Relaxed structures: Immm LiC(011) on I4/mcm Ba3SiO5(001)

4 cells of LiC(011) on 1 of Ba3SiO5(001), with [01-1] along [100]; the film is strained by +1.2% and +1.0% in the plane and +0.1% along its normal. The learned potential PET-MAD placed the film on the substrate, for up to three pairs of terminations. DFT then relaxed up to 6 Å on each side of the interface, with the rest of the substrate held and the rest of the film rigid, and the same atoms of each slab alone.

The interface (24 Ba, 48 C, 48 Li, 40 O and 8 Si atoms), relaxed in r2SCAN+rVV10:
168
Lattice="7.2517 0 0 0 7.2517 0 0 0 57.6" pbc="T T F"
Ba 6.087 1.927 6.918
Ba 1.157 5.317 6.914
O 7.238 7.24 6.855
O 0.989 2.771 8.53
O 6.267 4.454 8.514
O 4.512 1.065 8.622
O 2.743 6.19 8.608
Si 0.001 3.621 9.516
Si 3.626 7.249 9.493
Ba 0.002 0.002 9.639
Ba 3.626 3.628 9.587
O 2.65 0.859 10.526
O 6.375 2.658 10.526
O 0.876 4.599 10.514
O 4.601 6.378 10.52
O 0 0 12.328
Ba 4.944 1.318 12.328
Ba 1.318 2.308 12.328
O 3.626 3.626 12.328
Ba 5.934 4.944 12.328
Ba 2.308 5.934 12.328
O 2.697 0.929 14.154
O 6.323 2.697 14.154
O 0.929 4.555 14.154
O 4.555 6.323 14.154
Ba 0 0 15.138
Si 3.626 0 15.138
Si 0 3.626 15.138
Ba 3.626 3.626 15.138
O 4.555 0.929 16.122
O 0.929 2.697 16.122
O 6.323 4.555 16.122
O 2.697 6.323 16.122
O 0 0 17.948
Ba 2.308 1.318 17.948
Ba 5.934 2.308 17.948
O 3.626 3.626 17.948
Ba 1.318 4.944 17.948
Ba 4.944 5.934 17.948
O 4.555 0.929 19.775
O 0.929 2.697 19.775
O 6.323 4.555 19.775
O 2.697 6.323 19.775
Ba 0 0 20.759
Si 3.626 0 20.759
Si 0 3.626 20.759
Ba 3.626 3.626 20.759
O 2.697 0.929 21.742
O 6.323 2.697 21.742
O 0.929 4.555 21.742
O 4.555 6.323 21.742
O 3.607 3.634 23.535
Ba 4.931 1.329 23.576
Ba 1.312 2.324 23.608
Ba 5.945 4.921 23.566
Ba 2.311 5.934 23.565
O 0.01 0.007 23.684
O 4.481 6.268 25.305
O 6.211 2.797 25.383
O 0.964 4.467 25.381
O 2.835 1.05 25.469
Ba 3.606 3.696 26.285
Ba 7.238 7.221 26.308
Si 7.212 3.631 26.408
Si 3.678 7.219 26.376
O 0.821 2.553 27.283
O 6.344 4.711 27.281
O 2.67 6.35 27.328
O 4.717 0.684 27.417
Ba 2.442 1.574 28.842
Ba 4.818 5.624 29.007
O 3.597 3.583 29.225
Li 3.744 3.654 31.032
Li 0.008 2.151 31.432
Li 0.164 5.731 31.473
C 5.814 0.244 31.747
Li 3.734 0.297 31.795
C 5.855 3.981 31.807
C 2.113 2.048 31.884
C 2.188 5.824 31.88
C 6.65 0.307 32.677
C 3.067 2.118 32.691
C 6.744 3.94 32.688
C 3.127 5.71 32.698
Li 1.653 3.943 33.141
Li 1.519 0.296 33.194
Li 5.206 2.211 33.176
Li 5.22 5.655 33.169
Li 6.908 0.313 34.875
Li 3.304 2.121 34.884
Li 6.966 3.936 34.863
Li 3.318 5.743 34.873
C 5.466 2.133 35.338
C 1.841 3.933 35.338
C 5.467 5.739 35.338
C 1.826 0.306 35.35
C 2.679 0.322 36.266
C 6.304 2.135 36.266
C 2.679 3.948 36.266
C 6.304 5.761 36.266
Li 4.859 0.271 36.715
Li 1.233 2.084 36.715
Li 4.859 3.897 36.715
Li 1.233 5.71 36.715
Li 2.953 0.281 38.434
Li 6.578 2.094 38.434
Li 2.953 3.906 38.434
Li 6.578 5.719 38.434
C 5.137 0.235 38.883
C 1.512 2.048 38.883
C 5.137 3.861 38.883
C 1.512 5.674 38.883
C 5.936 0.322 39.842
C 2.31 2.135 39.842
C 5.936 3.948 39.842
C 2.31 5.761 39.842
Li 0.865 0.271 40.291
Li 4.49 2.084 40.291
Li 0.865 3.897 40.291
Li 4.49 5.71 40.291
Li 6.21 0.281 42.011
Li 2.584 2.094 42.011
Li 6.21 3.906 42.011
Li 2.584 5.719 42.011
C 1.143 0.235 42.459
C 4.769 2.048 42.459
C 1.143 3.861 42.459
C 4.769 5.674 42.459
C 1.941 0.322 43.418
C 5.567 2.135 43.418
C 1.941 3.948 43.418
C 5.567 5.761 43.418
Li 4.122 0.271 43.868
Li 0.496 2.084 43.868
Li 4.122 3.897 43.868
Li 0.496 5.71 43.868
Li 2.215 0.281 45.587
Li 5.841 2.094 45.587
Li 2.215 3.906 45.587
Li 5.841 5.719 45.587
C 4.4 0.235 46.035
C 0.774 2.048 46.035
C 4.4 3.861 46.035
C 0.774 5.674 46.035
C 5.247 0.247 46.952
C 1.621 2.06 46.952
C 5.247 3.873 46.952
C 1.621 5.686 46.952
Li 0.149 0.245 47.421
Li 3.775 2.058 47.421
Li 0.149 3.871 47.421
Li 3.775 5.684 47.421
Li 5.499 0.254 49.14
Li 1.873 2.066 49.14
Li 5.499 3.879 49.14
Li 1.873 5.692 49.14
C 0.385 0.252 49.613
C 4.011 2.065 49.613
C 0.385 3.878 49.613
C 4.011 5.691 49.613
C 1.293 0.249 50.469
C 4.919 2.062 50.469
C 1.293 3.875 50.469
C 4.919 5.688 50.469
Li 3.384 0.251 50.84
Li 7.01 2.064 50.84
Li 3.384 3.877 50.84
Li 7.01 5.69 50.84

The strained slab of Immm LiC(011) alone (48 C and 48 Li atoms), relaxed in r2SCAN+rVV10:
96
Lattice="7.2517 0 0 0 7.2517 0 0 0 33.6" pbc="T T F"
Li 3.698 0.315 7.103
Li 0.072 2.128 7.103
Li 3.698 3.94 7.103
Li 0.072 5.753 7.103
C 5.78 0.314 7.483
C 2.154 2.127 7.483
C 5.78 3.94 7.484
C 2.154 5.753 7.483
C 6.701 0.315 8.33
C 3.076 2.128 8.33
C 6.701 3.941 8.33
C 3.076 5.754 8.33
Li 1.573 0.315 8.817
Li 5.199 2.128 8.817
Li 1.573 3.941 8.817
Li 5.199 5.754 8.817
Li 6.928 0.322 10.521
Li 3.302 2.135 10.521
Li 6.928 3.948 10.521
Li 3.302 5.761 10.521
C 1.829 0.32 10.99
C 5.455 2.133 10.99
C 1.829 3.946 10.989
C 5.455 5.759 10.989
C 2.674 0.336 11.911
C 6.3 2.149 11.911
C 2.674 3.962 11.911
C 6.3 5.774 11.911
Li 4.854 0.284 12.36
Li 1.228 2.097 12.36
Li 4.854 3.91 12.36
Li 1.228 5.723 12.36
Li 2.948 0.294 14.08
Li 6.573 2.107 14.08
Li 2.948 3.92 14.08
Li 6.573 5.733 14.08
C 5.133 0.248 14.528
C 1.507 2.061 14.528
C 5.133 3.874 14.528
C 1.507 5.687 14.528
C 5.931 0.336 15.488
C 2.305 2.149 15.488
C 5.931 3.962 15.488
C 2.305 5.774 15.488
Li 0.86 0.284 15.937
Li 4.485 2.097 15.937
Li 0.86 3.91 15.937
Li 4.485 5.723 15.937
Li 6.205 0.294 17.656
Li 2.579 2.107 17.656
Li 6.205 3.92 17.656
Li 2.579 5.733 17.656
C 1.138 0.248 18.105
C 4.764 2.061 18.105
C 1.138 3.874 18.105
C 4.764 5.687 18.105
C 1.936 0.336 19.064
C 5.562 2.149 19.064
C 1.936 3.962 19.064
C 5.562 5.774 19.064
Li 4.117 0.284 19.513
Li 0.491 2.097 19.513
Li 4.117 3.91 19.513
Li 0.491 5.723 19.513
Li 2.21 0.294 21.232
Li 5.836 2.107 21.232
Li 2.21 3.92 21.232
Li 5.836 5.733 21.232
C 4.395 0.248 21.681
C 0.769 2.061 21.681
C 4.395 3.874 21.681
C 0.769 5.687 21.681
C 5.242 0.261 22.597
C 1.616 2.074 22.597
C 5.242 3.887 22.597
C 1.616 5.7 22.597
Li 0.145 0.259 23.067
Li 3.771 2.071 23.067
Li 0.145 3.884 23.067
Li 3.771 5.697 23.067
Li 5.494 0.267 24.786
Li 1.869 2.08 24.786
Li 5.494 3.893 24.786
Li 1.869 5.706 24.786
C 0.38 0.265 25.259
C 4.006 2.078 25.259
C 0.38 3.891 25.259
C 4.006 5.704 25.259
C 1.288 0.262 26.115
C 4.914 2.075 26.115
C 1.288 3.888 26.115
C 4.914 5.701 26.115
Li 3.379 0.264 26.486
Li 7.005 2.077 26.486
Li 3.379 3.89 26.486
Li 7.005 5.703 26.486
